Relaxed point defects in Hf3InN (Cmcm)

Each is one defect in a periodic cell, named by the atoms that it adds and removes. Nearby atoms may have rearranged, and its site needn't be the most stable one. Unless it was free, the lattice is the bulk crystal's, which may come from another functional.

Cu in place of one Hf atom (CuHf35In12N12), relaxed in r2SCAN:
60
Lattice="-9.9741 0 0 4.9871 5.876 9.0576 0 23.504 18.1152" pbc="T T T"
N -6.645 0.013 0.019
N -3.329 0.013 0.019
Hf -6.655 4.437 4.188
Hf -3.319 4.437 4.188
Hf 0 4.465 4.268
N -8.306 5.885 4.546
N -1.668 5.885 4.546
Hf -4.987 5.497 6.795
Hf -1.674 5.464 6.81
Hf 1.674 5.464 6.81
Hf -3.313 7.317 8.73
Hf 0 7.315 8.723
Hf 3.313 7.317 8.73
N -4.987 5.889 9.066
Cu -4.987 9.653 9.283
Hf -8.275 10.333 9.353
Hf -1.7 10.333 9.353
In -3.388 8.84 11.296
In 0 8.803 11.301
In 3.388 8.84 11.296
Hf -6.61 12.088 11.278
Hf -3.364 12.088 11.278
Hf 0 12.16 11.315
In -8.278 14.644 11.341
In -4.987 14.629 11.307
In -1.696 14.644 11.341
Hf -6.646 16.213 13.268
Hf -3.328 16.213 13.268
Hf 0 16.204 13.252
N 0 11.753 13.579
N -8.315 17.642 13.603
N -1.659 17.642 13.603
Hf -4.987 13.195 13.913
Hf -1.666 13.182 13.917
Hf 1.666 13.182 13.917
In 0 14.739 15.837
In -3.326 14.732 15.852
In 3.326 14.732 15.852
Hf -4.987 17.238 15.863
Hf -1.681 17.218 15.864
Hf 1.681 17.218 15.864
Hf 0 18.928 17.81
Hf -6.614 19.14 17.789
Hf -3.36 19.14 17.789
N -4.987 17.656 18.115
N -1.754 17.719 18.087
N 1.754 17.719 18.087
Hf -8.305 22.08 18.447
Hf -1.669 22.08 18.447
Hf -4.987 22.073 18.481
Hf 0 23.893 20.389
Hf -6.665 23.952 20.393
Hf -3.309 23.952 20.393
N 0 23.529 22.659
Hf -4.987 24.953 22.957
Hf -1.659 24.967 22.977
Hf 1.659 24.967 22.977
In -3.366 26.483 24.921
In 0 26.503 24.91
In 3.366 26.483 24.921

Cu in place of one In atom (CuHf36In11N12), relaxed in r2SCAN:
60
Lattice="-9.9741 0 0 4.9871 5.876 9.0576 0 23.504 18.1152" pbc="T T T"
In -8.319 2.895 2.264
In -4.987 2.898 2.264
In -1.655 2.895 2.264
Hf -6.658 4.455 4.196
Hf -3.316 4.455 4.196
Hf 0 4.473 4.189
Hf -4.987 5.46 6.797
Hf -1.66 5.475 6.795
Hf 1.66 5.475 6.795
Hf -3.322 7.286 8.736
Hf 0 7.299 8.74
Hf 3.322 7.286 8.736
Hf -8.303 10.331 9.39
Hf -4.987 10.349 9.397
Hf -1.671 10.331 9.39
Hf 0 12.165 11.322
Hf -6.6 12.252 11.322
Hf -3.374 12.252 11.322
In -8.312 14.645 11.322
Cu -4.987 14.65 11.322
In -1.662 14.645 11.322
Hf -6.603 16.14 13.192
Hf -3.371 16.14 13.192
Hf 0 16.18 13.264
N -3.326 11.778 13.58
N 0 11.758 13.587
N 3.326 11.778 13.58
N -8.3 17.598 13.577
N -4.987 17.609 13.575
N -1.674 17.598 13.577
Hf -4.987 13.241 13.868
Hf -1.663 13.198 13.918
Hf 1.663 13.198 13.918
Hf -4.987 17.212 15.847
Hf -1.66 17.227 15.849
Hf 1.66 17.227 15.849
In -3.321 14.729 15.859
In 0 14.729 15.871
In 3.321 14.729 15.859
Hf -3.324 19.074 17.783
Hf 0 19.117 17.834
Hf 3.324 19.074 17.783
N -4.987 17.634 18.114
N -1.661 17.654 18.121
N 1.661 17.654 18.121
N -6.661 23.474 18.125
N -3.313 23.474 18.125
N 0 23.485 18.126
Hf -4.987 22.056 18.438
Hf -1.616 22.016 18.51
Hf 1.616 22.016 18.51
Hf -6.658 23.893 20.38
Hf -3.316 23.893 20.38
Hf 0 23.905 20.38
Hf -4.987 24.927 22.961
Hf -1.665 24.914 22.965
Hf 1.665 24.914 22.965
In -3.321 26.481 24.9
In 0 26.481 24.888
In 3.321 26.481 24.9

Cu in place of one N atom (CuHf36In12N11), relaxed in r2SCAN:
60
Lattice="-9.9741 0 0 4.9871 5.876 9.0576 0 23.504 18.1152" pbc="T T T"
N -6.611 0 0
N -3.363 0 0
Cu 0 0 0
In -8.329 2.898 2.271
In -4.987 2.902 2.256
In -1.646 2.898 2.271
Hf -6.664 4.437 4.19
Hf -3.31 4.437 4.19
Hf 0 4.42 4.207
Hf -4.987 5.503 6.648
Hf -1.645 5.471 6.78
Hf 1.645 5.471 6.78
In -4.987 8.807 6.801
Hf 0 7.322 8.708
Hf -3.12 7.438 8.699
Hf 3.12 7.438 8.699
N -6.657 11.752 9.058
N -3.317 11.752 9.058
N 0 11.752 9.058
Hf -8.301 10.307 9.385
Hf -4.987 10.32 9.4
Hf -1.673 10.307 9.385
Hf 0 12.115 11.307
Hf -6.631 12.185 11.319
Hf -3.343 12.185 11.319
In -8.371 14.618 11.366
In -1.603 14.618 11.366
Hf -6.676 16.178 13.274
Hf -3.298 16.178 13.274
Hf 0 16.208 13.277
N 0 11.769 13.529
N -3.325 11.747 13.574
N 3.325 11.747 13.574
N -8.312 17.633 13.599
N -4.987 17.611 13.644
N -1.662 17.633 13.599
Hf -4.987 13.172 13.896
Hf -1.689 13.202 13.899
Hf 1.689 13.202 13.899
In -3.384 14.762 15.807
In 3.384 14.762 15.807
Hf -1.644 17.195 15.854
Hf 1.644 17.195 15.854
Hf -4.987 17.265 15.866
Hf -3.314 19.073 17.787
Hf 0 19.06 17.772
Hf 3.314 19.073 17.787
Hf -8.107 21.942 18.474
Hf -1.867 21.942 18.474
Hf -4.987 22.058 18.465
In 0 20.573 20.371
Hf -6.632 23.909 20.393
Hf -3.342 23.909 20.393
Hf 0 23.877 20.525
Hf -1.677 24.943 22.983
Hf 1.677 24.943 22.983
Hf -4.987 24.96 22.966
In -3.341 26.482 24.901
In 0 26.478 24.917
In 3.341 26.482 24.901

Ge in place of one Hf atom (GeHf35In12N12), relaxed in r2SCAN:
60
Lattice="-9.9741 0 0 4.9871 5.876 9.0576 0 23.504 18.1152" pbc="T T T"
N -6.65 0.037 0.034
N -3.316 0.036 0.034
In -4.983 2.932 2.262
In -8.351 2.951 2.292
In -1.614 2.951 2.292
Hf -6.653 4.422 4.205
Hf -3.313 4.422 4.205
Hf 0.004 4.45 4.301
N -8.308 5.865 4.546
N -1.658 5.865 4.546
Hf -4.983 5.526 6.782
Hf -1.673 5.486 6.826
Hf 1.681 5.486 6.826
Hf 0.004 7.33 8.741
Hf -3.336 7.371 8.75
Hf 3.344 7.371 8.75
N -4.983 5.906 9.072
Ge -4.982 9.851 9.13
Hf -8.29 10.348 9.363
Hf -1.676 10.348 9.363
Hf -6.573 12.046 11.274
Hf -3.392 12.046 11.274
Hf 0.004 12.16 11.325
In -8.254 14.637 11.327
In -4.983 14.621 11.286
In -1.712 14.637 11.327
Hf 0.004 16.196 13.223
Hf -6.643 16.2 13.265
Hf -3.323 16.2 13.265
N 0.004 11.736 13.561
N -8.309 17.62 13.612
N -4.983 17.637 13.622
N -1.657 17.62 13.612
Hf -4.983 13.188 13.899
Hf -1.68 13.162 13.872
Hf 1.688 13.162 13.872
In 0.004 14.635 15.692
In -3.323 14.714 15.845
In 3.331 14.714 15.845
Hf -4.983 17.216 15.865
Hf -1.639 17.172 15.885
Hf 1.647 17.172 15.885
Hf 0.004 18.826 17.823
Hf -6.586 19.184 17.777
Hf -3.38 19.184 17.777
N -4.983 17.679 18.103
N -1.883 17.794 18.086
N 1.892 17.794 18.085
Hf -8.3 22.118 18.448
Hf -1.665 22.118 18.448
Hf -4.983 22.092 18.497
Hf 0.004 23.899 20.421
Hf -6.67 23.969 20.403
Hf -3.295 23.968 20.403
Hf -4.983 24.933 22.976
Hf -1.663 24.942 23.026
Hf 1.671 24.942 23.026
In -3.392 26.491 24.944
In 0.004 26.535 24.904
In 3.401 26.491 24.944

Ge in place of one In atom (GeHf36In11N12), relaxed in r2SCAN:
60
Lattice="-9.9741 0 0 4.9871 5.876 9.0576 0 23.504 18.1152" pbc="T T T"
In -8.316 2.893 2.265
In -4.984 2.901 2.266
In -1.649 2.893 2.266
Hf -6.659 4.449 4.193
Hf -3.307 4.448 4.193
Hf 0.004 4.484 4.18
N -4.983 5.865 4.538
Hf -4.983 5.445 6.808
Hf -1.653 5.481 6.79
Hf 1.661 5.481 6.79
Hf -3.32 7.284 8.731
Hf 0.005 7.316 8.725
Hf 3.328 7.285 8.732
N -9.97 11.742 9.052
Hf -8.294 10.325 9.396
Hf -1.672 10.325 9.396
Hf -4.983 10.36 9.409
Hf 0.004 12.134 11.324
Hf -6.629 12.275 11.324
Hf -3.337 12.274 11.324
Ge -4.984 14.634 11.324
In -8.396 14.654 11.324
In -1.57 14.654 11.324
Hf -6.625 16.139 13.184
Hf -3.341 16.139 13.184
Hf 0.004 16.198 13.288
N -3.323 11.782 13.578
N 3.332 11.781 13.578
N -8.298 17.613 13.586
N -4.983 17.602 13.568
N -1.668 17.613 13.586
Hf -1.646 13.19 13.932
Hf 1.654 13.189 13.932
Hf -4.983 13.254 13.866
In -3.304 14.73 15.849
In 3.312 14.73 15.849
Hf -4.983 17.198 15.839
In 0.005 14.737 15.881
Hf -1.653 17.234 15.857
Hf 1.661 17.234 15.857
Hf -3.333 19.066 17.773
Hf 0.004 19.131 17.839
Hf 3.341 19.066 17.774
N -1.656 17.657 18.127
N 1.664 17.658 18.127
N -6.655 23.489 18.119
N -3.31 23.489 18.119
N 0.004 23.477 18.137
Hf -4.983 22.074 18.417
Hf -1.638 22.015 18.52
Hf 1.646 22.015 18.521
Hf -6.65 23.901 20.381
Hf -3.315 23.901 20.381
Hf 0.004 23.92 20.381
Hf -4.983 24.945 22.978
Hf -1.659 24.913 22.972
Hf 1.667 24.912 22.972
In -3.305 26.482 24.913
In 0.004 26.489 24.881
In 3.313 26.481 24.913

Ge in place of one N atom (GeHf36In12N11), relaxed in r2SCAN:
60
Lattice="-9.9741 0 0 4.9871 5.876 9.0576 0 23.504 18.1152" pbc="T T T"
N -6.617 0 0
N -3.357 0 0
Ge 0 0 0
In -8.309 2.897 2.268
In -4.987 2.908 2.253
In -1.665 2.897 2.268
Hf -6.669 4.441 4.174
Hf -3.305 4.441 4.174
Hf 0 4.413 4.194
Hf -4.987 5.426 6.576
Hf -1.619 5.462 6.765
Hf 1.619 5.462 6.765
In -4.987 8.812 6.805
Hf 0 7.322 8.706
Hf -3.104 7.455 8.694
Hf 3.104 7.455 8.694
N -6.66 11.752 9.058
N -3.314 11.752 9.058
N 0 11.752 9.058
Hf -8.306 10.31 9.381
Hf -4.987 10.325 9.419
Hf -1.668 10.31 9.381
Hf 0 12.124 11.302
Hf -6.635 12.187 11.314
Hf -3.34 12.187 11.314
In -8.379 14.61 11.375
In -1.596 14.61 11.375
Hf -6.673 16.183 13.252
Hf -3.302 16.183 13.252
Hf 0 16.211 13.283
N 0 11.775 13.501
N -3.328 11.748 13.566
N 3.328 11.748 13.566
N -8.315 17.632 13.607
N -1.66 17.632 13.607
N -4.987 17.606 13.672
Hf -4.987 13.169 13.89
Hf -1.685 13.197 13.921
Hf 1.685 13.197 13.921
In -3.391 14.77 15.798
In 3.391 14.77 15.798
Hf -1.647 17.193 15.859
Hf 1.647 17.193 15.859
Hf -4.987 17.256 15.87
Hf -3.319 19.07 17.792
Hf 0 19.056 17.754
Hf 3.319 19.07 17.792
Hf -8.091 21.925 18.479
Hf -1.883 21.925 18.479
Hf -4.987 22.058 18.467
In 0 20.568 20.368
Hf -6.606 23.918 20.408
Hf -3.368 23.918 20.408
Hf 0 23.954 20.597
Hf -1.682 24.939 22.999
Hf 1.682 24.939 22.999
Hf -4.987 24.967 22.979
In -3.322 26.483 24.905
In 0 26.472 24.92
In 3.322 26.483 24.905

Cr in place of one Hf atom (CrHf35In12N12, net moment 2.3 μB), relaxed in r2SCAN:
60
Lattice="-9.9741 0 0 4.9871 5.876 9.0576 0 23.504 18.1152" pbc="T T T"
N -6.644 0.01 0.01
N -3.322 0.009 0.01
In -4.983 2.911 2.258
Hf -6.656 4.429 4.186
Hf -3.31 4.429 4.186
Hf 0.004 4.451 4.258
N -8.303 5.88 4.546
N -4.983 5.868 4.527
N -1.662 5.88 4.546
Hf -4.983 5.474 6.797
Hf -1.666 5.466 6.806
Hf 1.674 5.466 6.806
Hf -3.319 7.311 8.73
Hf 0.004 7.318 8.725
Hf 3.327 7.311 8.73
N -6.639 11.742 9.05
N 0.004 11.748 9.062
Cr -4.983 10.379 9.337
Hf -8.288 10.309 9.371
Hf -1.678 10.309 9.371
In -3.411 8.826 11.281
In 3.419 8.826 11.281
Hf -6.622 12.113 11.301
Hf -3.344 12.113 11.301
Hf 0.004 12.149 11.32
In -8.292 14.64 11.334
In -4.983 14.636 11.319
In -1.674 14.64 11.334
Hf -6.644 16.202 13.266
Hf -3.321 16.202 13.266
Hf 0.004 16.198 13.259
N -8.31 17.635 13.592
N -4.983 17.638 13.596
N -1.656 17.635 13.592
Hf -4.983 13.19 13.916
Hf -1.657 13.181 13.919
Hf 1.665 13.181 13.919
In -3.31 14.73 15.85
In 3.318 14.73 15.85
In 0.004 14.75 15.884
Hf -4.983 17.225 15.857
Hf -1.662 17.223 15.856
Hf 1.67 17.223 15.856
Hf 0.004 19.023 17.802
Hf -3.329 19.075 17.797
Hf 3.338 19.075 17.797
N 1.66 17.619 18.107
N 0.004 23.508 18.126
Hf -8.306 22.069 18.443
Hf -1.66 22.069 18.443
Hf -4.983 22.07 18.463
Hf -6.669 23.947 20.386
Hf -3.297 23.947 20.386
Hf 0.004 23.883 20.388
Hf -4.983 24.95 22.959
Hf -1.652 24.954 22.965
Hf 1.661 24.954 22.965
In -3.331 26.477 24.913
In 0.004 26.476 24.929
In 3.34 26.477 24.912

Cr in place of one In atom (CrHf36In11N12, net moment 2.8 μB), relaxed in r2SCAN:
60
Lattice="-9.9741 0 0 4.9871 5.876 9.0576 0 23.504 18.1152" pbc="T T T"
In -8.314 2.896 2.264
In -4.987 2.892 2.264
In -1.66 2.896 2.264
Hf 0 4.435 4.218
Hf -6.652 4.451 4.191
Hf -3.322 4.451 4.191
Hf -4.987 5.484 6.775
Hf -1.662 5.469 6.799
Hf 1.662 5.469 6.799
Hf -3.318 7.304 8.731
Hf 0 7.3 8.739
Hf 3.318 7.304 8.731
N -4.987 5.89 9.037
N 0 11.766 9.072
Hf -8.309 10.327 9.395
Hf -4.987 10.311 9.368
Hf -1.665 10.327 9.395
Hf -6.58 12.2 11.322
Hf -3.394 12.2 11.322
Hf 0 12.201 11.322
In -8.244 14.646 11.322
Cr -4.987 14.649 11.322
In -1.73 14.646 11.322
Hf -6.587 16.156 13.216
Hf -3.387 16.156 13.216
Hf 0 16.174 13.24
N -3.33 11.76 13.586
N 0 11.766 13.572
N 3.33 11.76 13.586
N -8.308 17.611 13.58
N -4.987 17.642 13.607
N -1.666 17.611 13.58
Hf -4.987 13.23 13.86
Hf -1.671 13.195 13.915
Hf 1.671 13.195 13.915
In 0 14.725 15.847
Hf -1.662 17.221 15.845
Hf 1.662 17.221 15.845
In -3.332 14.733 15.86
In 3.332 14.733 15.86
Hf -4.987 17.236 15.869
Hf -3.316 19.071 17.787
Hf 0 19.106 17.842
Hf 3.316 19.071 17.787
N -1.657 17.636 18.115
N 1.657 17.636 18.115
N -6.653 23.487 18.122
N -3.321 23.487 18.122
Hf -1.6 22.032 18.486
Hf 1.6 22.032 18.486
Hf -4.987 22.05 18.462
Hf -6.661 23.887 20.38
Hf -3.313 23.887 20.38
Hf 0 23.892 20.38
Hf -4.987 24.928 22.962
Hf -1.669 24.932 22.971
Hf 1.669 24.932 22.971
In -3.332 26.485 24.899
In 0 26.477 24.913
In 3.332 26.485 24.899

Cr in place of one N atom (CrHf36In12N11), relaxed in r2SCAN:
60
Lattice="-9.9741 0 0 4.9871 5.876 9.0576 0 23.504 18.1152" pbc="T T T"
N -6.586 0 0
N -3.388 0 0
Cr 0 0 0
In -8.309 2.918 2.292
In -4.987 2.893 2.266
In -1.665 2.918 2.292
Hf 0 4.437 4.206
Hf -6.657 4.451 4.201
Hf -3.317 4.451 4.201
Hf -4.987 5.462 6.692
Hf -1.643 5.481 6.774
Hf 1.643 5.481 6.774
In -4.987 8.803 6.807
Hf 0 7.326 8.714
Hf -3.137 7.428 8.734
Hf 3.137 7.428 8.734
N -6.653 11.752 9.058
N -3.322 11.752 9.058
N 0 11.752 9.058
Hf -8.294 10.31 9.398
Hf -4.987 10.322 9.411
Hf -1.68 10.31 9.398
Hf 0 12.134 11.296
Hf -6.633 12.193 11.32
Hf -3.341 12.193 11.32
In -8.352 14.627 11.361
In -1.622 14.627 11.361
Hf -6.661 16.177 13.274
Hf -3.313 16.177 13.274
Hf 0 16.2 13.271
N 0 11.778 13.52
N -3.322 11.756 13.573
N 3.322 11.756 13.573
N -8.309 17.624 13.6
N -1.665 17.624 13.6
N -4.987 17.602 13.653
Hf -4.987 13.18 13.901
Hf -1.674 13.203 13.899
Hf 1.674 13.203 13.899
In -3.365 14.753 15.812
In 3.365 14.753 15.812
Hf -4.987 17.246 15.876
Hf -1.646 17.187 15.853
Hf 1.646 17.187 15.853
Hf -3.307 19.07 17.775
Hf 0 19.058 17.762
Hf 3.307 19.07 17.775
Hf -8.124 21.952 18.439
Hf -1.85 21.952 18.439
Hf -4.987 22.054 18.458
In 0 20.577 20.365
Hf -6.63 23.899 20.399
Hf -3.344 23.899 20.399
Hf 0 23.918 20.481
Hf -4.987 24.943 22.967
Hf -1.67 24.929 22.972
Hf 1.67 24.929 22.972
In -3.322 26.462 24.881
In 0 26.487 24.907
In 3.322 26.462 24.881

Ta in place of one Hf atom (Hf35In12N12Ta), relaxed in r2SCAN:
60
Lattice="-9.9741 0 0 4.9871 5.876 9.0576 0 23.504 18.1152" pbc="T T T"
In -4.983 2.91 2.271
Hf -6.65 4.436 4.204
Hf -3.315 4.436 4.204
Hf 0.004 4.44 4.232
N -8.303 5.878 4.536
N -4.983 5.873 4.532
N -1.663 5.878 4.536
Hf -4.983 5.477 6.8
Hf -1.657 5.476 6.801
Hf 1.666 5.476 6.801
Hf -3.323 7.332 8.741
Hf 0.004 7.328 8.733
Hf 3.331 7.332 8.741
N -4.983 5.89 9.066
N -1.659 5.887 9.063
N 1.667 5.888 9.063
N 0.004 11.735 9.059
Ta -4.983 10.393 9.349
Hf -8.298 10.293 9.377
Hf -1.668 10.293 9.377
In -3.369 8.806 11.306
In 3.377 8.807 11.306
Hf -6.629 12.132 11.322
Hf -3.336 12.132 11.322
Hf 0.004 12.143 11.321
In -8.305 14.641 11.322
In -4.983 14.649 11.319
In -1.661 14.641 11.322
Hf -6.644 16.197 13.257
Hf -3.322 16.197 13.256
Hf 0.004 16.199 13.253
N -4.983 17.631 13.594
Hf -4.983 13.187 13.906
Hf -1.658 13.186 13.915
Hf 1.666 13.186 13.915
In -3.319 14.722 15.838
In 3.328 14.722 15.838
In 0.004 14.738 15.87
Hf -4.983 17.215 15.852
Hf -1.646 17.209 15.853
Hf 1.655 17.21 15.852
Hf -3.309 19.048 17.794
Hf 3.317 19.048 17.794
Hf 0.004 19.051 17.792
N -1.657 17.625 18.111
N 1.665 17.625 18.111
Hf -8.305 22.078 18.442
Hf -1.661 22.079 18.442
Hf -4.983 22.083 18.456
Hf -6.66 23.94 20.381
Hf -3.306 23.94 20.381
Hf 0.004 23.897 20.388
N -3.319 23.507 22.643
N 3.328 23.507 22.643
Hf -4.983 24.942 22.975
Hf -1.658 24.946 22.97
Hf 1.666 24.946 22.97
In -3.319 26.484 24.914
In 0.004 26.478 24.928
In 3.328 26.484 24.914

Ta in place of one In atom (Hf36In11N12Ta), relaxed in r2SCAN:
60
Lattice="-9.9741 0 0 4.9871 5.876 9.0576 0 23.504 18.1152" pbc="T T T"
In -8.305 2.91 2.266
In -4.983 2.899 2.266
In -1.661 2.91 2.266
Hf -6.634 4.441 4.198
Hf -3.332 4.441 4.198
Hf 0.004 4.395 4.254
N -8.317 5.854 4.534
N -1.648 5.854 4.534
Hf -4.983 5.512 6.768
Hf -1.66 5.473 6.803
Hf 1.668 5.472 6.803
Hf -3.309 7.324 8.726
Hf 0.005 7.313 8.738
Hf 3.317 7.324 8.726
N -4.983 5.916 9.025
N -6.635 11.73 9.055
N -3.33 11.73 9.055
N 0.004 11.779 9.082
Hf -4.983 10.271 9.336
Hf -8.319 10.317 9.391
Hf -1.647 10.317 9.391
Hf -6.6 12.141 11.323
Hf -3.365 12.14 11.324
Hf 0.004 12.225 11.323
Ta -4.983 14.576 11.324
In -8.21 14.654 11.323
In -1.756 14.654 11.324
Hf -6.581 16.182 13.221
Hf -3.385 16.182 13.221
Hf 0.004 16.185 13.22
N 0.004 11.78 13.565
N -4.983 17.668 13.622
Hf -4.983 13.206 13.839
Hf -1.677 13.193 13.897
Hf 1.685 13.194 13.897
In -3.337 14.741 15.848
In 0.004 14.72 15.818
In 3.346 14.741 15.848
Hf -1.66 17.225 15.844
Hf 1.668 17.224 15.844
Hf -4.983 17.264 15.879
In -4.983 20.596 15.887
Hf -3.302 19.07 17.808
Hf 3.31 19.069 17.808
Hf 0.004 19.082 17.866
N -6.639 23.507 18.125
N -3.326 23.508 18.125
Hf -4.983 22.061 18.484
Hf -1.594 22.058 18.483
Hf 1.603 22.058 18.483
Hf -6.647 23.91 20.381
Hf -3.319 23.91 20.381
Hf 0.004 23.914 20.381
N -3.326 23.508 22.638
N 3.335 23.507 22.637
Hf -4.983 24.941 22.967
Hf -1.67 24.952 22.979
Hf 1.678 24.952 22.979
In -3.337 26.493 24.914
In 3.346 26.493 24.914

Ta in place of one N atom (Hf36In12N11Ta), relaxed in r2SCAN:
60
Lattice="-9.9741 0 0 4.9871 5.876 9.0576 0 23.504 18.1152" pbc="T T T"
In -8.333 2.811 2.208
In -1.634 2.811 2.208
In -4.983 2.874 2.232
Hf -6.638 4.41 4.177
Hf -3.328 4.41 4.177
Hf 0.004 4.355 4.172
N -8.299 5.82 4.509
N -1.666 5.82 4.509
Hf -1.598 5.356 6.737
Hf 1.608 5.357 6.738
Hf -4.982 5.595 6.815
Hf -2.872 7.453 8.453
Hf 2.882 7.455 8.458
Hf 0.004 7.293 8.675
N -6.652 11.736 9.068
N -3.314 11.736 9.068
N 0.004 11.78 9.096
Ta -4.981 6.801 9.404
Hf -8.32 10.321 9.388
Hf -4.983 10.286 9.364
Hf -1.645 10.322 9.389
Hf -6.624 12.133 11.319
Hf -3.342 12.132 11.319
Hf 0.004 12.177 11.324
In -8.268 14.634 11.329
In -1.698 14.634 11.329
In -4.983 14.661 11.34
Hf 0.004 16.169 13.237
Hf -6.707 16.182 13.289
Hf -3.259 16.182 13.289
N 0.004 11.746 13.569
N -8.324 17.622 13.611
N -1.642 17.622 13.61
N -4.983 17.607 13.798
Hf -4.983 13.084 13.896
Hf -1.693 13.179 13.907
Hf 1.702 13.179 13.907
In -3.497 14.842 15.728
In 3.507 14.844 15.728
In 0.004 14.672 15.828
Hf -1.634 17.167 15.869
Hf 1.642 17.167 15.869
Hf -4.983 17.331 15.921
In -4.982 20.539 15.862
Hf 0.004 19.034 17.807
Hf -3.289 19.087 17.792
Hf 3.298 19.087 17.792
N -6.565 23.422 18.109
N -3.4 23.423 18.11
Hf -8.274 22.108 18.439
Hf -1.692 22.108 18.439
Hf -4.983 21.99 18.463
Hf -6.619 23.888 20.392
Hf -3.348 23.888 20.393
Hf 0.002 23.764 20.772
Hf -4.983 24.924 22.954
Hf -1.709 24.953 23.009
Hf 1.717 24.953 23.009
In -3.395 26.487 24.919
In 3.404 26.487 24.919

V in place of one Hf atom (Hf35In12N12V, net moment 0.9 μB), relaxed in r2SCAN:
60
Lattice="-9.9741 0 0 4.9871 5.876 9.0576 0 23.504 18.1152" pbc="T T T"
N -6.648 0.006 0.007
N -3.326 0.006 0.007
In -4.987 2.907 2.262
Hf -6.662 4.423 4.19
Hf -3.312 4.423 4.19
Hf 0 4.441 4.251
N -8.305 5.876 4.54
N -4.987 5.861 4.528
N -1.669 5.876 4.54
Hf -4.987 5.468 6.797
Hf -1.664 5.463 6.802
Hf 1.664 5.463 6.802
Hf -3.321 7.31 8.73
Hf 0 7.32 8.723
Hf 3.321 7.31 8.73
N 0 11.736 9.061
V -4.987 10.476 9.333
Hf -8.298 10.295 9.372
Hf -1.676 10.295 9.372
In -3.422 8.829 11.269
In 3.422 8.829 11.269
Hf -6.615 12.11 11.304
Hf -3.359 12.11 11.304
Hf 0 12.139 11.32
In -8.3 14.631 11.331
In -4.987 14.642 11.322
In -1.675 14.631 11.331
Hf -6.648 16.2 13.26
Hf -3.326 16.2 13.26
Hf 0 16.196 13.256
N -8.311 17.63 13.588
N -4.987 17.635 13.593
N -1.663 17.63 13.588
Hf -4.987 13.185 13.91
Hf -1.66 13.175 13.921
Hf 1.66 13.175 13.921
In -3.313 14.727 15.842
In 3.313 14.727 15.842
In 0 14.75 15.896
Hf -4.987 17.221 15.852
Hf -1.648 17.215 15.859
Hf 1.648 17.215 15.859
In -4.987 20.593 15.873
Hf 0 19.025 17.8
Hf -3.32 19.055 17.797
Hf 3.32 19.055 17.797
N -1.667 17.619 18.106
N 1.667 17.619 18.106
N 0 23.507 18.124
Hf -8.308 22.069 18.443
Hf -1.666 22.069 18.443
Hf -4.987 22.076 18.464
Hf -6.672 23.949 20.383
Hf -3.302 23.949 20.383
Hf 0 23.884 20.386
Hf -4.987 24.944 22.966
Hf -1.661 24.952 22.96
Hf 1.661 24.952 22.96
In -3.331 26.475 24.913
In 3.331 26.475 24.913

V in place of one In atom (Hf36In11N12V, net moment 1.7 μB), relaxed in r2SCAN:
60
Lattice="-9.9741 0 0 4.9871 5.876 9.0576 0 23.504 18.1152" pbc="T T T"
In -8.307 2.904 2.264
In -4.987 2.895 2.264
In -1.667 2.904 2.264
Hf -6.647 4.449 4.194
Hf -3.327 4.449 4.194
Hf 0 4.418 4.233
N -8.32 5.874 4.531
N -1.654 5.874 4.531
Hf -4.987 5.494 6.773
Hf -1.664 5.469 6.802
Hf 1.664 5.469 6.802
Hf -3.315 7.311 8.727
Hf 0 7.301 8.74
Hf 3.315 7.311 8.727
N -4.987 5.9 9.036
N -6.642 11.75 9.056
N -3.333 11.75 9.056
N 0 11.773 9.075
Hf -8.314 10.325 9.392
Hf -4.987 10.294 9.353
Hf -1.66 10.325 9.392
Hf -6.576 12.185 11.322
Hf -3.398 12.185 11.322
Hf 0 12.215 11.322
In -8.226 14.645 11.322
V -4.987 14.58 11.322
In -1.748 14.645 11.322
Hf -6.576 16.164 13.205
Hf -3.398 16.164 13.205
Hf 0 16.172 13.231
N 0 11.773 13.569
N -8.31 17.614 13.577
N -1.664 17.614 13.577
N -4.987 17.652 13.608
Hf -4.987 13.228 13.837
Hf -1.674 13.196 13.909
Hf 1.674 13.196 13.909
In 0 14.723 15.836
Hf -1.664 17.221 15.842
Hf 1.664 17.221 15.842
In -3.338 14.734 15.853
In 3.338 14.734 15.853
Hf -4.987 17.246 15.871
Hf -3.314 19.072 17.793
Hf 3.314 19.072 17.793
Hf 0 19.104 17.864
N -6.651 23.49 18.125
N -3.323 23.49 18.125
Hf -4.987 22.048 18.47
Hf -1.589 22.04 18.497
Hf 1.589 22.04 18.497
Hf -6.66 23.89 20.38
Hf -3.314 23.89 20.38
Hf 0 23.913 20.38
Hf -4.987 24.929 22.962
Hf -1.672 24.939 22.975
Hf 1.672 24.939 22.975
In -3.338 26.486 24.906
In 0 26.475 24.923
In 3.338 26.486 24.906
